Relaxed structures: Fd-3m HfMo2(100) on I4mm BaSrTi2O6(100) [perovskite (110)]

3 cells of HfMo2(100) on 2 of BaSrTi2O6(100), with [011] along [010]; the film is strained by +4.7% and −0.8% in the plane and −2.0% along its normal. The learned potential PET-MAD placed the film on the substrate, for up to three pairs of terminations. DFT then relaxed up to 6 Å on each side of the interface, with the rest of the substrate held and the rest of the film rigid, and the same atoms of each slab alone.

The interface (14 Ba, 21 Hf, 42 Mo, 84 O, 14 Sr and 28 Ti atoms), relaxed in r2SCAN+rVV10:
203
Lattice="5.5771 0 0 0 15.8559 0 0 0 46.08" pbc="T T F"
O 1.207 2.054 7.105
O 4.337 5.779 7.104
O 1.207 9.982 7.105
O 4.337 13.707 7.104
Ba 5.574 7.88 8.027
Ba 5.574 15.808 8.027
O 2.77 7.865 8.149
O 2.77 15.793 8.149
Ti 2.512 1.963 8.265
O 2.804 3.895 8.264
Sr 5.548 3.917 8.276
Ti 3.041 5.895 8.273
Ti 2.512 9.891 8.265
O 2.804 11.822 8.264
Sr 5.548 11.845 8.276
Ti 3.041 13.823 8.273
O 4.341 1.905 9.479
O 1.213 5.858 9.459
O 4.341 9.833 9.479
O 1.213 13.786 9.459
O 1.497 1.866 9.754
O 4.062 5.955 9.76
O 1.497 9.794 9.754
O 4.062 13.883 9.76
Ti 5.515 1.982 10.989
Ba 2.774 3.931 11.03
O 5.566 3.871 10.986
Ti 0.052 5.98 10.987
O 0.016 7.843 10.997
Sr 2.796 7.917 11.022
Ti 5.515 9.91 10.989
O 5.566 11.799 10.986
Ba 2.774 11.859 11.03
Ti 0.052 13.908 10.987
O 0.016 15.771 10.997
Sr 2.796 15.845 11.022
O 1.398 1.908 12.392
O 4.179 1.908 12.392
O 1.391 5.872 12.399
O 4.186 5.872 12.399
O 1.398 9.836 12.392
O 4.179 9.836 12.392
O 1.391 13.8 12.399
O 4.186 13.8 12.399
Ti 2.788 1.984 13.79
O 2.788 3.88 13.79
Sr 0 3.954 13.79
Ti 2.788 5.948 13.79
O 2.788 7.844 13.79
Ba 0 7.895 13.79
Ti 2.788 9.912 13.79
O 2.788 11.808 13.79
Sr 0 11.882 13.79
Ti 2.788 13.876 13.79
Ba 0 15.823 13.79
O 2.788 15.772 13.79
O 1.398 1.908 15.188
O 4.179 1.908 15.188
O 1.391 5.872 15.181
O 4.186 5.872 15.181
O 1.398 9.836 15.188
O 4.179 9.836 15.188
O 1.391 13.8 15.181
O 4.186 13.8 15.181
Ti 0 1.984 16.579
O 0 3.88 16.579
Ba 2.788 3.931 16.579
Ti 0 5.948 16.579
O 0 7.844 16.579
Sr 2.788 7.918 16.579
Ti 0 9.912 16.579
O 0 11.808 16.579
Ba 2.788 11.859 16.579
Ti 0 13.876 16.579
O 0 15.772 16.579
Sr 2.788 15.846 16.579
O 1.398 1.908 17.969
O 4.179 1.908 17.969
O 1.391 5.872 17.977
O 4.186 5.872 17.977
O 1.398 9.836 17.969
O 4.179 9.836 17.969
O 1.391 13.8 17.977
O 4.186 13.8 17.977
Ti 2.788 1.984 19.367
O 2.788 3.88 19.367
Sr 0 3.954 19.367
Ti 2.788 5.948 19.367
O 2.788 7.844 19.367
Ba 0 7.895 19.367
Ti 2.788 9.912 19.367
O 2.788 11.808 19.367
Sr 0 11.882 19.367
Ti 2.788 13.876 19.367
Ba 0 15.823 19.367
O 2.788 15.772 19.367
O 1.438 1.903 20.832
O 4.21 1.92 20.774
O 1.365 5.888 20.767
O 4.143 5.907 20.825
O 4.201 9.878 20.812
O 1.432 9.851 20.86
O 1.402 13.813 20.863
O 4.173 13.826 20.866
Sr 2.791 7.901 22.044
Ti 0.003 1.912 22.115
Ba 2.788 3.923 22.057
Ti 5.573 5.923 22.115
Ti 0.003 9.82 22.137
Sr 2.79 15.81 22.052
O 5.576 3.912 22.219
O 5.551 7.892 22.168
Ba 2.792 11.847 22.197
Ti 5.573 13.85 22.169
O 0.034 15.783 22.212
O 0.008 11.846 22.28
O 4.152 1.791 23.514
O 1.418 6.045 23.512
O 4.152 9.786 23.628
O 1.344 1.908 23.695
O 4.239 5.942 23.692
O 1.4 9.76 23.785
O 1.386 13.881 23.81
O 4.163 13.884 23.82
Ti 2.855 2.076 24.79
O 2.804 3.928 24.78
Sr 5.576 3.928 24.827
Ti 2.719 5.798 24.785
Sr 0.025 11.757 24.781
Ba 5.571 0.027 25.047
Ti 2.893 9.768 24.986
Ti 2.746 13.88 25.05
Ba 0.012 7.848 25.07
O 2.703 11.84 25.131
O 2.752 0.014 25.472
O 2.86 7.8 25.456
O 4.251 2.159 26.289
O 1.332 5.672 26.29
O 4.251 10.203 26.364
O 2.158 13.602 26.999
Hf 2.992 11.7 27.271
Hf 2.909 1.028 27.383
Hf 2.716 6.76 27.41
Mo 5.572 2.665 27.978
Mo 0.131 5.033 28.008
Mo 0.065 10.31 28.006
Mo 0.186 13.097 28.09
Mo 5.574 15.594 28.431
Mo 5.528 7.928 28.45
Hf 2.859 14.273 29.031
Hf 2.836 3.838 29.123
Hf 2.759 9.167 29.25
Mo 1.447 1.176 29.923
Mo 4.274 11.745 29.939
Mo 4.231 1.175 29.957
Mo 1.44 6.441 30.002
Mo 4.225 6.449 29.952
Mo 1.456 11.733 29.961
Hf 0.055 3.808 30.849
Hf 0.021 9.122 30.947
Hf 0.069 14.355 30.901
Mo 2.83 2.482 31.798
Mo 2.845 5.118 31.808
Mo 2.837 10.442 31.828
Mo 2.857 13.068 31.806
Mo 2.837 15.695 31.819
Mo 2.823 7.768 31.855
Hf 0.047 1.162 32.738
Hf 0.047 6.448 32.738
Hf 0.047 11.733 32.738
Mo 1.443 3.805 33.653
Mo 4.23 3.806 33.656
Mo 1.443 9.091 33.653
Mo 4.23 9.091 33.656
Mo 1.443 14.376 33.653
Mo 4.23 14.377 33.656
Hf 2.836 1.162 34.567
Hf 2.836 6.448 34.567
Hf 2.836 11.733 34.567
Mo 0.05 2.486 35.505
Mo 0.051 5.124 35.511
Mo 0.05 7.771 35.505
Mo 0.051 10.409 35.511
Mo 0.05 13.056 35.505
Mo 0.051 15.695 35.511
Hf 2.841 3.799 36.373
Hf 2.841 9.084 36.373
Hf 2.841 14.369 36.373
Mo 1.437 1.183 37.342
Mo 4.246 1.177 37.338
Mo 1.437 6.468 37.342
Mo 4.246 6.462 37.338
Mo 4.246 11.748 37.338
Mo 1.437 11.753 37.342
Hf 0.055 3.809 38.196
Hf 0.055 9.095 38.196
Hf 0.055 14.38 38.196
Mo 2.84 4.937 38.917
Mo 2.84 10.222 38.917
Mo 2.84 15.508 38.917
Mo 2.834 2.55 39.031
Mo 2.834 7.836 39.031
Mo 2.834 13.121 39.031

The strained slab of Fd-3m HfMo2(100) alone (21 Hf and 42 Mo atoms), relaxed in r2SCAN+rVV10:
63
Lattice="5.5771 0 0 0 15.8559 0 0 0 25.6" pbc="T T F"
Hf 2.842 11.764 7.044
Hf 2.844 1.186 7.051
Hf 2.847 6.474 7.063
Mo 0.05 2.56 7.774
Mo 0.053 5.054 7.824
Mo 0.058 7.885 7.842
Mo 0.047 10.418 7.766
Mo 0.055 13.102 7.792
Mo 0.05 15.675 7.822
Hf 2.841 3.822 8.669
Hf 2.842 9.135 8.67
Hf 2.842 14.399 8.674
Mo 1.449 1.184 9.502
Mo 4.233 1.184 9.505
Mo 1.446 6.479 9.486
Mo 4.236 6.478 9.488
Mo 1.452 11.765 9.51
Mo 4.23 11.764 9.511
Hf 0.052 3.828 10.453
Hf 0.052 9.128 10.454
Hf 0.053 14.401 10.453
Mo 2.841 2.507 11.361
Mo 2.841 5.164 11.36
Mo 2.841 7.787 11.362
Mo 2.841 10.446 11.364
Mo 2.842 13.075 11.368
Mo 2.841 15.735 11.368
Hf 0.052 1.188 12.284
Hf 0.052 6.473 12.284
Hf 0.052 11.758 12.284
Mo 1.448 3.831 13.2
Mo 4.235 3.832 13.202
Mo 1.448 9.116 13.2
Mo 4.235 9.117 13.202
Mo 1.448 14.402 13.2
Mo 4.235 14.402 13.202
Hf 2.841 1.188 14.113
Hf 2.841 6.473 14.113
Hf 2.841 11.759 14.113
Mo 0.055 2.511 15.051
Mo 0.056 5.15 15.057
Mo 0.055 7.796 15.051
Mo 0.056 10.435 15.057
Mo 0.055 13.082 15.051
Mo 0.056 15.72 15.057
Hf 2.846 3.824 15.919
Hf 2.846 9.109 15.919
Hf 2.846 14.395 15.919
Mo 1.441 1.208 16.888
Mo 4.25 1.203 16.884
Mo 1.441 6.494 16.888
Mo 4.25 6.488 16.884
Mo 1.441 11.779 16.888
Mo 4.25 11.773 16.884
Hf 0.059 3.835 17.742
Hf 0.059 9.12 17.742
Hf 0.059 14.405 17.742
Mo 2.845 4.962 18.463
Mo 2.845 10.248 18.463
Mo 2.845 15.533 18.463
Mo 2.839 2.576 18.577
Mo 2.839 7.861 18.577
Mo 2.839 13.146 18.577

The interface (14 Ba, 21 Hf, 42 Mo, 84 O, 14 Sr and 28 Ti atoms), relaxed in r2SCAN+rVV10:
203
Lattice="5.5771 0 0 0 15.8559 0 0 0 46.08" pbc="T T F"
O 1.207 2.054 7.126
O 4.337 5.779 7.125
O 1.207 9.982 7.126
O 4.337 13.707 7.125
Ba 5.574 7.88 8.048
Ba 5.574 15.808 8.048
O 2.77 7.865 8.171
O 2.77 15.793 8.171
Ti 2.512 1.963 8.287
O 2.804 3.895 8.285
Sr 5.548 3.917 8.297
Ti 3.041 5.895 8.294
Ti 2.512 9.891 8.287
O 2.804 11.822 8.285
Sr 5.548 11.845 8.297
Ti 3.041 13.823 8.294
O 4.341 1.905 9.501
O 1.213 5.858 9.48
O 4.341 9.833 9.501
O 1.213 13.786 9.48
O 1.497 1.866 9.776
O 4.062 5.955 9.781
O 1.497 9.794 9.776
O 4.062 13.883 9.781
Ti 5.515 1.982 11.011
O 5.566 3.871 11.007
Ti 0.052 5.98 11.008
O 0.016 7.843 11.019
Sr 2.796 7.917 11.043
Ti 5.515 9.91 11.011
O 5.566 11.799 11.007
Ti 0.052 13.908 11.008
O 0.016 15.771 11.019
Sr 2.796 15.845 11.043
Ba 2.774 3.931 11.052
Ba 2.774 11.859 11.052
O 1.398 1.908 12.414
O 4.179 1.908 12.414
O 1.391 5.872 12.421
O 4.186 5.872 12.421
O 1.398 9.836 12.414
O 4.179 9.836 12.414
O 1.391 13.8 12.421
O 4.186 13.8 12.421
Ti 2.788 1.984 13.811
O 2.788 3.88 13.811
Sr 0 3.954 13.811
Ti 2.788 5.948 13.811
O 2.788 7.844 13.811
Ba 0 7.895 13.811
Ti 2.788 9.912 13.811
O 2.788 11.808 13.811
Sr 0 11.882 13.811
Ti 2.788 13.876 13.811
Ba 0 15.823 13.811
O 2.788 15.772 13.811
O 1.398 1.908 15.209
O 4.179 1.908 15.209
O 1.391 5.872 15.202
O 4.186 5.872 15.202
O 1.398 9.836 15.209
O 4.179 9.836 15.209
O 1.391 13.8 15.202
O 4.186 13.8 15.202
Ti 0 1.984 16.6
O 0 3.88 16.6
Ba 2.788 3.931 16.6
Ti 0 5.948 16.6
O 0 7.844 16.6
Sr 2.788 7.918 16.6
Ti 0 9.912 16.6
O 0 11.808 16.6
Ba 2.788 11.859 16.6
Ti 0 13.876 16.6
O 0 15.772 16.6
Sr 2.788 15.846 16.6
O 1.398 1.908 17.991
O 4.179 1.908 17.991
O 1.391 5.872 17.998
O 4.186 5.872 17.998
O 1.398 9.836 17.991
O 4.179 9.836 17.991
O 1.391 13.8 17.998
O 4.186 13.8 17.998
Ti 2.788 1.984 19.389
O 2.788 3.88 19.389
Sr 0 3.954 19.389
Ti 2.788 5.948 19.389
O 2.788 7.844 19.389
Ba 0 7.895 19.389
Ti 2.788 9.912 19.389
O 2.788 11.808 19.389
Sr 0 11.882 19.389
Ti 2.788 13.876 19.389
Ba 0 15.823 19.389
O 2.788 15.772 19.389
O 1.346 13.8 20.733
O 4.205 1.946 20.833
O 1.385 5.898 20.825
O 4.218 9.822 20.82
O 1.443 1.923 20.87
O 4.157 5.919 20.879
O 1.454 9.8 20.872
O 4.134 13.832 20.854
Sr 2.78 0.017 22.053
Sr 2.795 7.905 22.106
Ba 2.809 11.783 22.108
Ti 5.574 13.819 22.092
Ti 5.57 1.971 22.185
O 0.022 3.945 22.209
Ba 2.799 3.913 22.18
Ti 0.02 5.907 22.169
Ti 5.574 9.81 22.188
O 0.023 11.807 22.193
O 5.572 15.825 22.222
O 0.034 7.854 22.261
O 1.553 13.838 23.358
O 1.415 5.902 23.648
O 4.231 9.761 23.636
O 4.288 2.07 23.68
O 4.422 13.742 23.725
O 1.422 2.023 23.786
O 4.219 5.887 23.802
O 1.407 9.849 23.794
Ti 2.767 13.866 24.667
O 2.872 15.767 24.721
Sr 0.043 11.846 24.816
Ti 2.752 5.879 24.891
O 2.849 11.922 24.924
Ba 0.045 15.78 24.903
Ti 2.887 1.823 24.975
Ti 2.877 10.052 24.98
Sr 5.556 3.811 25.096
Ba 5.553 7.992 25.239
O 2.856 3.973 25.4
O 2.801 7.738 25.477
O 1.527 13.807 26.111
O 4.341 10.287 26.428
O 4.249 1.487 26.485
O 0.888 5.755 26.51
Mo 2.576 4.549 27.434
Mo 2.592 7.061 27.474
Mo 2.23 12.319 27.513
Mo 2.56 9.926 27.613
Mo 2.144 15.131 27.619
Mo 2.501 1.705 27.654
Hf 5.329 5.796 28.248
Hf 5.226 10.938 28.246
Hf 5.167 0.706 28.294
Mo 3.795 13.733 29.223
Mo 1.034 3.215 29.273
Mo 3.835 3.249 29.291
Mo 1.051 8.402 29.272
Mo 3.861 8.381 29.281
Mo 0.975 13.734 29.272
Hf 2.408 0.561 30.238
Hf 2.459 5.806 30.209
Hf 2.429 11.077 30.196
Mo 5.215 1.86 31.116
Mo 5.22 4.504 31.119
Mo 5.225 7.122 31.119
Mo 5.227 9.769 31.103
Mo 5.181 12.404 31.082
Mo 5.175 15.068 31.093
Hf 2.421 8.455 32.045
Hf 2.417 13.737 32.03
Hf 2.418 3.177 32.053
Mo 3.813 0.527 32.95
Mo 3.813 5.813 32.95
Mo 3.813 11.098 32.95
Mo 1.023 0.528 32.952
Mo 1.023 5.813 32.952
Mo 1.023 11.098 32.952
Hf 5.206 3.169 33.869
Hf 5.206 8.455 33.869
Hf 5.206 13.74 33.869
Mo 2.418 1.844 34.791
Mo 2.419 4.491 34.791
Mo 2.418 7.129 34.791
Mo 2.419 9.776 34.791
Mo 2.418 12.414 34.791
Mo 2.419 15.061 34.791
Hf 5.207 0.528 35.706
Hf 5.207 5.813 35.706
Hf 5.207 11.099 35.706
Mo 1.033 3.169 36.604
Mo 3.809 3.169 36.603
Mo 1.033 8.454 36.604
Mo 3.809 8.454 36.603
Mo 1.033 13.739 36.604
Mo 3.809 13.739 36.603
Hf 2.421 0.527 37.497
Hf 2.421 5.812 37.497
Hf 2.421 11.098 37.497
Mo 5.197 1.789 38.373
Mo 5.211 4.537 38.37
Mo 5.197 7.074 38.373
Mo 5.211 9.822 38.37
Mo 5.197 12.359 38.373
Mo 5.211 15.107 38.37
Hf 2.427 3.17 39.1
Hf 2.427 8.455 39.1
Hf 2.427 13.74 39.1

The strained slab of Fd-3m HfMo2(100) alone (21 Hf and 42 Mo atoms), relaxed in r2SCAN+rVV10:
63
Lattice="5.5771 0 0 0 15.8559 0 0 0 25.6" pbc="T T F"
Mo 2.491 1.627 7.056
Mo 2.518 4.681 7.112
Mo 2.48 6.919 7.059
Mo 2.502 9.973 7.101
Mo 2.503 12.197 7.062
Mo 2.501 15.261 7.102
Hf 5.285 0.513 7.893
Hf 5.289 5.794 7.895
Hf 5.29 11.079 7.895
Mo 1.082 3.149 8.763
Mo 3.91 3.15 8.762
Mo 1.085 8.432 8.762
Mo 3.913 8.432 8.761
Mo 1.081 13.72 8.763
Mo 3.913 13.72 8.762
Hf 2.496 0.507 9.747
Hf 2.498 5.793 9.749
Hf 2.5 11.078 9.745
Mo 5.286 1.821 10.614
Mo 5.286 4.478 10.618
Mo 5.288 7.105 10.617
Mo 5.287 9.762 10.614
Mo 5.287 12.39 10.614
Mo 5.286 15.049 10.617
Hf 2.497 3.149 11.564
Hf 2.498 8.437 11.562
Hf 2.498 13.721 11.561
Mo 1.103 0.506 12.474
Mo 3.893 0.506 12.471
Mo 1.103 5.792 12.474
Mo 3.893 5.791 12.471
Mo 1.103 11.077 12.474
Mo 3.893 11.076 12.471
Hf 5.286 3.148 13.391
Hf 5.286 8.433 13.391
Hf 5.286 13.719 13.391
Mo 2.498 1.822 14.312
Mo 2.499 4.469 14.313
Mo 2.498 7.108 14.312
Mo 2.499 9.755 14.313
Mo 2.498 12.393 14.312
Mo 2.499 15.04 14.313
Hf 5.287 0.507 15.228
Hf 5.287 5.792 15.228
Hf 5.287 11.077 15.228
Mo 1.113 3.147 16.125
Mo 3.889 3.147 16.124
Mo 1.113 8.433 16.125
Mo 3.889 8.433 16.124
Mo 1.113 13.718 16.125
Mo 3.889 13.718 16.124
Hf 2.501 0.506 17.018
Hf 2.501 5.791 17.018
Hf 2.501 11.076 17.018
Mo 5.277 1.767 17.894
Mo 5.291 4.515 17.892
Mo 5.277 7.053 17.894
Mo 5.291 9.801 17.892
Mo 5.277 12.338 17.894
Mo 5.291 15.086 17.892
Hf 2.507 3.148 18.622
Hf 2.507 8.434 18.622
Hf 2.507 13.719 18.622

The interface (14 Ba, 21 Hf, 42 Mo, 84 O, 14 Sr and 28 Ti atoms), relaxed in r2SCAN+rVV10:
203
Lattice="5.5771 0 0 0 15.8559 0 0 0 46.08" pbc="T T F"
O 1.207 2.054 6.908
O 4.337 5.779 6.907
O 1.207 9.982 6.908
O 4.337 13.707 6.907
Ba 5.574 7.88 7.83
Ba 5.574 15.808 7.83
O 2.77 7.865 7.953
O 2.77 15.793 7.953
Ti 2.512 1.963 8.068
O 2.804 3.895 8.067
Sr 5.548 3.917 8.079
Ti 3.041 5.895 8.076
Ti 2.512 9.891 8.068
O 2.804 11.822 8.067
Sr 5.548 11.845 8.079
Ti 3.041 13.823 8.076
O 4.341 1.905 9.283
O 1.213 5.858 9.262
O 4.341 9.833 9.283
O 1.213 13.786 9.262
O 1.497 1.866 9.557
O 4.062 5.955 9.563
O 1.497 9.794 9.557
O 4.062 13.883 9.563
Ti 5.515 1.982 10.793
Ba 2.774 3.931 10.834
O 5.566 3.871 10.789
Ti 0.052 5.98 10.79
O 0.016 7.843 10.8
Sr 2.796 7.917 10.825
Ti 5.515 9.91 10.793
O 5.566 11.799 10.789
Ba 2.774 11.859 10.834
Ti 0.052 13.908 10.79
O 0.016 15.771 10.8
Sr 2.796 15.845 10.825
O 1.398 1.908 12.196
O 4.179 1.908 12.196
O 1.391 5.872 12.203
O 4.186 5.872 12.203
O 1.398 9.836 12.196
O 4.179 9.836 12.196
O 1.391 13.8 12.203
O 4.186 13.8 12.203
Ti 2.788 1.984 13.593
O 2.788 3.88 13.593
Sr 0 3.954 13.593
Ti 2.788 5.948 13.593
O 2.788 7.844 13.593
Ba 0 7.895 13.593
Ti 2.788 9.912 13.593
O 2.788 11.808 13.593
Sr 0 11.882 13.593
Ti 2.788 13.876 13.593
Ba 0 15.823 13.593
O 2.788 15.772 13.593
O 1.398 1.908 14.991
O 4.179 1.908 14.991
O 1.391 5.872 14.984
O 4.186 5.872 14.984
O 1.398 9.836 14.991
O 4.179 9.836 14.991
O 1.391 13.8 14.984
O 4.186 13.8 14.984
Ti 0 1.984 16.382
O 0 3.88 16.382
Ba 2.788 3.931 16.382
Ti 0 5.948 16.382
O 0 7.844 16.382
Sr 2.788 7.918 16.382
Ti 0 9.912 16.382
O 0 11.808 16.382
Ba 2.788 11.859 16.382
Ti 0 13.876 16.382
O 0 15.772 16.382
Sr 2.788 15.846 16.382
O 1.398 1.908 17.773
O 4.179 1.908 17.773
O 1.391 5.872 17.78
O 4.186 5.872 17.78
O 1.398 9.836 17.773
O 4.179 9.836 17.773
O 1.391 13.8 17.78
O 4.186 13.8 17.78
Ti 2.788 1.984 19.171
O 2.788 3.88 19.171
Sr 0 3.954 19.171
Ti 2.788 5.948 19.171
O 2.788 7.844 19.171
Ba 0 7.895 19.171
Ti 2.788 9.912 19.171
O 2.788 11.808 19.171
Sr 0 11.882 19.171
Ti 2.788 13.876 19.171
Ba 0 15.823 19.171
O 2.788 15.772 19.171
O 4.178 1.917 20.631
O 1.358 5.839 20.574
O 1.426 9.849 20.622
O 4.203 9.862 20.58
O 1.376 13.816 20.601
O 4.157 13.838 20.648
O 1.409 1.914 20.665
O 4.141 5.89 20.651
Ba 2.783 3.892 21.931
Ti 5.567 5.911 21.926
Sr 2.776 7.929 21.869
Ba 2.78 11.827 21.881
Sr 2.784 15.777 21.865
Ti 5.566 1.883 21.954
O 0.034 7.85 21.973
Ti 5.569 9.832 21.961
Ti 5.574 13.852 21.97
O 0 15.815 21.976
O 5.541 3.866 22.086
O 5.567 11.876 22.074
O 1.467 5.891 23.31
O 4.197 9.745 23.334
O 1.438 14.023 23.396
O 4.118 1.713 23.501
O 4.343 5.905 23.548
O 1.309 9.854 23.471
O 1.298 1.89 23.598
O 4.254 13.944 23.551
O 2.898 11.794 24.539
Ti 2.754 5.991 24.565
Ti 2.805 9.847 24.647
Ti 2.733 13.586 24.638
Ti 2.769 1.965 24.716
O 2.885 3.91 24.689
Sr 0.019 3.952 24.722
O 2.76 7.845 24.74
Sr 5.488 11.746 24.726
Ba 5.525 7.924 24.919
Ba 5.5 15.739 25.062
O 2.455 0.302 25.66
O 1.627 5.637 26.111
O 1.521 13.334 26.133
O 4.04 9.958 26.178
O 3.898 2.292 26.488
Mo 2.898 4.087 26.82
Mo 2.219 9.367 27.104
Mo 2.963 14.559 27.156
Hf 2.234 1.382 27.651
Hf 1.792 11.999 27.733
Hf 1.922 6.649 27.863
Mo 4.666 10.374 28.144
Mo 4.789 2.753 28.362
Mo 4.576 5.274 28.505
Mo 4.781 7.987 28.599
Mo 4.607 13.096 28.593
Mo 4.826 15.824 28.625
Hf 1.948 3.964 29.502
Hf 1.914 9.321 29.614
Hf 1.969 14.544 29.591
Mo 0.589 1.326 30.278
Mo 3.403 1.349 30.368
Mo 0.512 6.618 30.41
Mo 0.496 11.914 30.38
Mo 3.342 11.872 30.399
Mo 3.316 6.601 30.456
Hf 4.737 3.942 31.264
Hf 4.707 9.282 31.275
Hf 4.731 14.54 31.308
Mo 1.952 0.015 32.239
Mo 1.949 2.622 32.188
Mo 1.926 5.266 32.245
Mo 1.931 7.936 32.239
Mo 1.927 10.598 32.233
Mo 1.927 13.232 32.247
Hf 4.728 1.321 33.157
Hf 4.728 6.607 33.157
Hf 4.728 11.892 33.157
Mo 0.545 3.965 34.075
Mo 3.332 3.965 34.073
Mo 3.332 9.25 34.073
Mo 0.545 9.25 34.075
Mo 0.545 14.536 34.075
Mo 3.332 14.535 34.073
Hf 1.937 1.329 34.977
Hf 1.937 6.615 34.977
Hf 1.937 11.9 34.977
Mo 4.723 0.018 35.941
Mo 4.725 2.657 35.873
Mo 4.723 5.303 35.941
Mo 4.725 7.943 35.873
Mo 4.723 10.588 35.941
Mo 4.725 13.228 35.873
Hf 1.936 4.003 36.823
Hf 1.936 9.288 36.823
Hf 1.936 14.574 36.823
Mo 0.562 1.375 37.749
Mo 3.305 1.381 37.75
Mo 0.562 6.661 37.749
Mo 3.305 6.666 37.75
Mo 0.562 11.946 37.749
Mo 3.305 11.951 37.75
Hf 4.728 3.927 38.488
Hf 4.728 9.212 38.488
Hf 4.728 14.498 38.488
Mo 1.946 2.593 39.234
Mo 1.946 7.879 39.234
Mo 1.946 13.164 39.234

The strained slab of Fd-3m HfMo2(100) alone (21 Hf and 42 Mo atoms), relaxed in r2SCAN+rVV10:
63
Lattice="5.5771 0 0 0 15.8559 0 0 0 25.6" pbc="T T F"
Mo 3.241 3.839 6.653
Mo 3.241 9.124 6.653
Mo 3.241 14.409 6.653
Hf 1.918 1.205 7.474
Hf 1.918 6.49 7.474
Hf 1.918 11.775 7.474
Mo 4.539 2.542 8.198
Mo 4.534 5.152 8.205
Mo 4.539 7.827 8.198
Mo 4.534 10.437 8.205
Mo 4.539 13.113 8.198
Mo 4.534 15.722 8.205
Hf 1.831 3.849 9.149
Hf 1.831 9.134 9.149
Hf 1.831 14.42 9.149
Mo 0.424 1.203 9.969
Mo 0.424 6.489 9.969
Mo 0.424 11.774 9.969
Mo 3.219 1.203 10.106
Mo 3.219 6.488 10.106
Mo 3.219 11.774 10.106
Hf 4.615 3.848 10.955
Hf 4.615 9.134 10.955
Hf 4.615 14.419 10.955
Mo 1.811 2.523 11.877
Mo 1.809 5.168 11.892
Mo 1.811 7.809 11.877
Mo 1.809 10.454 11.892
Mo 1.811 13.094 11.877
Mo 1.809 15.739 11.892
Hf 4.604 1.205 12.816
Hf 4.604 6.49 12.816
Hf 4.604 11.775 12.816
Mo 0.422 3.848 13.733
Mo 3.208 3.848 13.731
Mo 0.422 9.134 13.733
Mo 3.208 9.133 13.731
Mo 0.422 14.419 13.733
Mo 3.208 14.419 13.731
Hf 1.814 1.213 14.635
Hf 1.814 6.498 14.635
Hf 1.814 11.783 14.635
Mo 4.602 2.541 15.531
Mo 4.602 7.826 15.531
Mo 4.602 13.111 15.531
Mo 4.6 5.186 15.599
Mo 4.6 10.472 15.599
Mo 4.6 15.757 15.599
Hf 1.813 3.887 16.481
Hf 1.813 9.172 16.481
Hf 1.813 14.457 16.481
Mo 0.439 1.259 17.407
Mo 3.182 1.264 17.408
Mo 0.439 6.544 17.407
Mo 3.182 6.549 17.408
Mo 0.439 11.829 17.407
Mo 3.182 11.835 17.408
Hf 4.605 3.81 18.146
Hf 4.605 9.096 18.146
Hf 4.605 14.381 18.146
Mo 1.823 2.477 18.893
Mo 1.823 7.762 18.893
Mo 1.823 13.047 18.893
